Relaxed structures: C2/m TaSb2(001) on Pnma NiGe(001)

4 cells of TaSb2(001) on 4 of NiGe(001), with [110] along [100]; the film is strained by +0.3% and −3.5% in the plane and +1.2% along its normal. The learned potential PET-MAD placed the film on the substrate, for up to three pairs of terminations. DFT then relaxed up to 6 Å on each side of the interface, with the rest of the substrate held and the rest of the film rigid, and the same atoms of each slab alone.

The interface (32 Ge, 32 Ni, 32 Sb and 16 Ta atoms), relaxed in r2SCAN+rVV10:
112
Lattice="0 5.3152 0 -13.7029 0 0 0 0 38.4" pbc="T T F"
Ge -12.842 1.619 6.84
Ge -9.416 1.619 6.84
Ge -5.99 1.619 6.84
Ge -2.564 1.619 6.84
Ni -11.131 0.124 7.391
Ni -7.705 0.124 7.391
Ni -4.279 0.124 7.391
Ni -0.854 0.124 7.391
Ni -11.131 2.711 7.97
Ni -7.705 2.711 7.97
Ni -4.279 2.711 7.97
Ni -0.854 2.711 7.97
Ge -12.843 4.287 8.493
Ge -9.418 4.287 8.493
Ge -5.992 4.287 8.493
Ge -2.566 4.287 8.493
Ge -11.13 1.052 9.598
Ge -7.705 1.052 9.598
Ge -4.279 1.052 9.598
Ge -0.853 1.052 9.598
Ni -12.845 2.647 10.169
Ni -9.419 2.647 10.169
Ni -5.994 2.647 10.169
Ni -2.568 2.647 10.169
Ni -12.844 5.281 10.818
Ni -9.418 5.281 10.818
Ni -5.992 5.281 10.818
Ni -2.566 5.281 10.818
Ge -11.133 3.677 11.451
Ge -7.707 3.677 11.451
Ge -4.281 3.677 11.451
Ge -0.856 3.677 11.451
Ge -12.878 1.643 12.438
Ge -9.439 1.64 12.426
Ge -5.974 1.637 12.449
Ge -2.52 1.632 12.454
Ni -7.724 0.032 13.04
Ni -11.165 0.029 13.051
Ni -4.24 0.036 13.062
Ni -0.827 0.01 13.14
Ni -11.157 2.684 13.705
Ni -7.715 2.661 13.678
Ni -4.234 2.684 13.692
Ni -0.842 2.663 13.794
Ge -5.979 4.308 14.243
Ge -9.437 4.263 14.266
Ge -12.828 4.299 14.413
Ge -2.555 4.307 14.379
Ge -11.155 1.076 15.332
Ge -7.745 0.934 15.353
Ge -4.231 1.116 15.407
Ge -0.776 0.977 15.551
Ni -6.109 2.625 15.789
Ni -9.278 2.556 15.863
Ni -12.887 2.613 16.019
Ni -2.493 2.65 16.006
Ni -5.943 0.005 16.488
Ni -9.675 5.144 16.558
Ni -2.593 5.246 16.634
Ni -12.515 5.225 16.812
Ge -4.386 3.671 17.026
Ge -7.741 3.894 17.022
Ge -0.767 3.867 17.201
Ge -10.942 3.207 17.315
Ta -9.803 1.024 18.755
Ta -13.017 2.307 18.817
Ta -2.7 3.523 18.935
Ta -6.177 4.708 18.97
Sb -1.8 0.889 19.314
Sb -5.229 2.071 19.404
Sb -8.74 3.557 19.549
Sb -12.159 4.971 19.459
Sb -7.725 0.886 20.958
Sb -11.166 2.237 21.074
Sb -0.816 3.506 21.077
Sb -4.202 4.8 21.067
Ta -13.606 0.882 21.598
Ta -3.268 2.154 21.582
Ta -6.702 3.533 21.579
Ta -10.184 4.91 21.598
Sb -1.904 0.73 23.579
Sb -5.33 2.059 23.579
Sb -8.756 3.388 23.579
Sb -12.181 4.717 23.579
Sb -9.641 0.861 24.124
Sb -13.066 2.19 24.124
Sb -2.789 3.519 24.124
Sb -6.215 4.848 24.124
Ta -11.666 0.722 26.106
Ta -1.389 2.051 26.106
Ta -4.815 3.38 26.106
Ta -8.24 4.709 26.106
Sb -3.854 0.732 26.685
Sb -7.279 2.06 26.685
Sb -10.705 3.389 26.685
Sb -0.428 4.718 26.685
Sb -9.716 0.706 28.32
Sb -13.142 2.035 28.32
Sb -2.865 3.364 28.32
Sb -6.29 4.692 28.32
Ta -1.901 0.705 28.855
Ta -5.326 2.033 28.855
Ta -8.752 3.362 28.855
Ta -12.178 4.691 28.855
Sb -3.961 0.465 30.85
Sb -7.387 1.794 30.85
Sb -10.813 3.123 30.85
Sb -0.536 4.452 30.85
Sb -11.765 0.43 31.582
Sb -1.488 1.759 31.582
Sb -4.914 3.088 31.582
Sb -8.34 4.417 31.582

The strained slab of C2/m TaSb2(001) alone (32 Sb and 16 Ta atoms), relaxed in r2SCAN+rVV10:
48
Lattice="0 5.3152 0 -13.7029 0 0 0 0 25.6" pbc="T T F"
Sb -1.831 0.801 6.506
Sb -5.256 2.13 6.506
Sb -8.682 3.459 6.506
Sb -12.108 4.787 6.506
Ta -9.657 0.749 6.617
Ta -13.083 2.078 6.617
Ta -2.805 3.407 6.617
Ta -6.231 4.735 6.617
Sb -7.641 0.881 8.538
Sb -11.066 2.209 8.538
Sb -0.789 3.538 8.538
Sb -4.215 4.867 8.538
Ta -13.538 0.879 8.988
Ta -3.261 2.208 8.988
Ta -6.686 3.537 8.988
Ta -10.112 4.865 8.988
Sb -1.871 0.722 11.027
Sb -5.296 2.051 11.027
Sb -8.722 3.38 11.027
Sb -12.148 4.708 11.027
Sb -9.607 0.853 11.572
Sb -13.033 2.181 11.572
Sb -2.756 3.51 11.572
Sb -6.181 4.839 11.572
Ta -11.632 0.714 13.554
Ta -1.355 2.043 13.554
Ta -4.781 3.371 13.554
Ta -8.207 4.7 13.554
Sb -3.82 0.723 14.133
Sb -7.246 2.052 14.133
Sb -10.671 3.381 14.133
Sb -0.394 4.709 14.133
Sb -9.682 0.697 15.768
Sb -13.108 2.026 15.768
Sb -2.831 3.355 15.768
Sb -6.257 4.684 15.768
Ta -1.867 0.696 16.303
Ta -5.293 2.025 16.303
Ta -8.718 3.354 16.303
Ta -12.144 4.682 16.303
Sb -3.928 0.457 18.298
Sb -7.353 1.786 18.298
Sb -10.779 3.115 18.298
Sb -0.502 4.443 18.298
Sb -11.732 0.422 19.03
Sb -1.455 1.75 19.03
Sb -4.88 3.079 19.03
Sb -8.306 4.408 19.03

The interface (32 Ge, 32 Ni, 32 Sb and 16 Ta atoms), relaxed in r2SCAN+rVV10:
112
Lattice="0 5.3152 0 -13.7029 0 0 0 0 40.32" pbc="T T F"
Ge -12.842 1.619 7.405
Ge -9.416 1.619 7.405
Ge -5.99 1.619 7.405
Ge -2.564 1.619 7.405
Ni -11.131 0.124 7.955
Ni -7.705 0.124 7.955
Ni -4.279 0.124 7.955
Ni -0.854 0.124 7.955
Ni -11.131 2.711 8.535
Ni -7.705 2.711 8.535
Ni -4.279 2.711 8.535
Ni -0.854 2.711 8.535
Ge -12.843 4.287 9.057
Ge -9.418 4.287 9.057
Ge -5.992 4.287 9.057
Ge -2.566 4.287 9.057
Ge -11.13 1.052 10.163
Ge -7.705 1.052 10.163
Ge -4.279 1.052 10.163
Ge -0.853 1.052 10.163
Ni -12.845 2.647 10.734
Ni -9.419 2.647 10.734
Ni -5.994 2.647 10.734
Ni -2.568 2.647 10.734
Ni -12.844 5.281 11.382
Ni -9.418 5.281 11.382
Ni -5.992 5.281 11.382
Ni -2.566 5.281 11.382
Ge -11.133 3.677 12.015
Ge -7.707 3.677 12.015
Ge -4.281 3.677 12.015
Ge -0.856 3.677 12.015
Ge -12.844 1.622 13.031
Ge -9.376 1.629 13.007
Ge -5.979 1.636 12.996
Ge -2.618 1.639 13.015
Ni -11.078 0.021 13.612
Ni -7.667 0.014 13.641
Ni -0.908 0.034 13.627
Ni -4.314 0.018 13.667
Ni -0.902 2.711 14.233
Ni -11.085 2.653 14.27
Ni -7.657 2.686 14.284
Ni -4.322 2.701 14.315
Ge -12.836 4.264 14.775
Ge -9.37 4.236 14.927
Ge -6 4.298 15.027
Ge -2.607 4.317 14.969
Ge -11.089 0.943 15.923
Ge -7.653 1.086 15.931
Ge -0.958 1.17 15.938
Ge -4.336 1.011 15.976
Ni -12.773 2.613 16.387
Ni -2.843 2.716 16.634
Ni -9.408 2.552 16.654
Ni -5.907 2.684 16.736
Ni -12.954 5.23 16.884
Ni -9.263 5.122 17.108
Ni -2.543 0.014 17.205
Ni -6.099 5.269 17.252
Ge -0.846 3.646 17.648
Ge -11.156 3.698 17.735
Ge -7.743 3.688 18.317
Ge -4.303 4.069 18.291
Sb -9.433 1.27 19.025
Sb -5.782 1.624 19.095
Sb -2.135 1.856 19.178
Sb -12.6 0.002 19.297
Ta -4.266 3.325 20.887
Ta -7.715 2.321 20.955
Ta -0.962 4.937 21.077
Ta -11.088 1.065 21.226
Sb -6.728 4.878 21.522
Sb -3.447 0.727 21.638
Sb -13.614 2.3 21.625
Sb -10.153 3.704 21.626
Sb -9.112 1.005 23.242
Sb -5.789 2.237 23.172
Sb -2.41 3.508 23.184
Sb -12.643 4.952 23.233
Ta -1.403 0.888 23.752
Ta -11.653 2.3 23.791
Ta -8.199 3.635 23.77
Ta -4.851 4.858 23.78
Sb -3.42 1.072 25.766
Sb -13.697 2.401 25.766
Sb -10.271 3.73 25.766
Sb -6.845 5.059 25.766
Sb -11.156 0.942 26.311
Sb -7.73 2.271 26.311
Sb -4.305 3.599 26.311
Sb -0.879 4.928 26.311
Ta -13.186 1.082 28.299
Ta -9.761 2.411 28.299
Ta -6.335 3.74 28.299
Ta -2.909 5.069 28.299
Sb -5.375 1.099 28.794
Sb -1.949 2.428 28.794
Sb -12.226 3.757 28.794
Sb -8.801 5.086 28.794
Sb -11.215 1.058 30.562
Sb -7.789 2.386 30.562
Sb -4.364 3.715 30.562
Sb -0.938 5.044 30.562
Ta -3.417 1.11 30.911
Ta -13.694 2.439 30.911
Ta -10.268 3.767 30.911
Ta -6.843 5.096 30.911
Sb -5.07 0.31 32.971
Sb -1.645 1.638 32.971
Sb -11.922 2.967 32.971
Sb -8.496 4.296 32.971

The strained slab of C2/m TaSb2(001) alone (32 Sb and 16 Ta atoms), relaxed in r2SCAN+rVV10:
48
Lattice="0 5.3152 0 -13.7029 0 0 0 0 26.88" pbc="T T F"
Sb -9.604 1.947 6.545
Sb -2.756 4.608 6.545
Sb -5.619 1.873 6.608
Sb -12.473 4.527 6.609
Ta -11.239 0.837 8.49
Ta -7.636 2.243 8.485
Ta -4.387 3.495 8.491
Ta -0.786 4.901 8.486
Sb -3.349 0.925 8.946
Sb -10.201 3.582 8.944
Sb -13.627 2.237 8.985
Sb -6.775 4.895 8.985
Sb -9.195 0.906 10.597
Sb -2.343 3.564 10.597
Sb -5.774 2.236 10.688
Sb -12.625 4.893 10.687
Ta -1.374 0.89 11.149
Ta -11.669 2.226 11.135
Ta -8.226 3.547 11.149
Ta -4.817 4.883 11.135
Sb -3.413 1.043 13.146
Sb -13.691 2.372 13.146
Sb -10.265 3.7 13.146
Sb -6.839 5.029 13.146
Sb -11.15 0.912 13.69
Sb -7.724 2.241 13.69
Sb -4.298 3.57 13.69
Sb -0.873 4.899 13.69
Ta -13.18 1.053 15.678
Ta -9.754 2.382 15.678
Ta -6.329 3.71 15.678
Ta -2.903 5.039 15.678
Sb -5.369 1.07 16.174
Sb -1.943 2.399 16.174
Sb -12.22 3.728 16.174
Sb -8.794 5.056 16.174
Sb -11.209 1.028 17.942
Sb -7.783 2.357 17.942
Sb -4.357 3.686 17.942
Sb -0.931 5.014 17.942
Ta -3.41 1.08 18.291
Ta -13.688 2.409 18.291
Ta -10.262 3.738 18.291
Ta -6.836 5.067 18.291
Sb -5.064 0.28 20.351
Sb -1.638 1.609 20.351
Sb -11.915 2.938 20.351
Sb -8.49 4.266 20.351
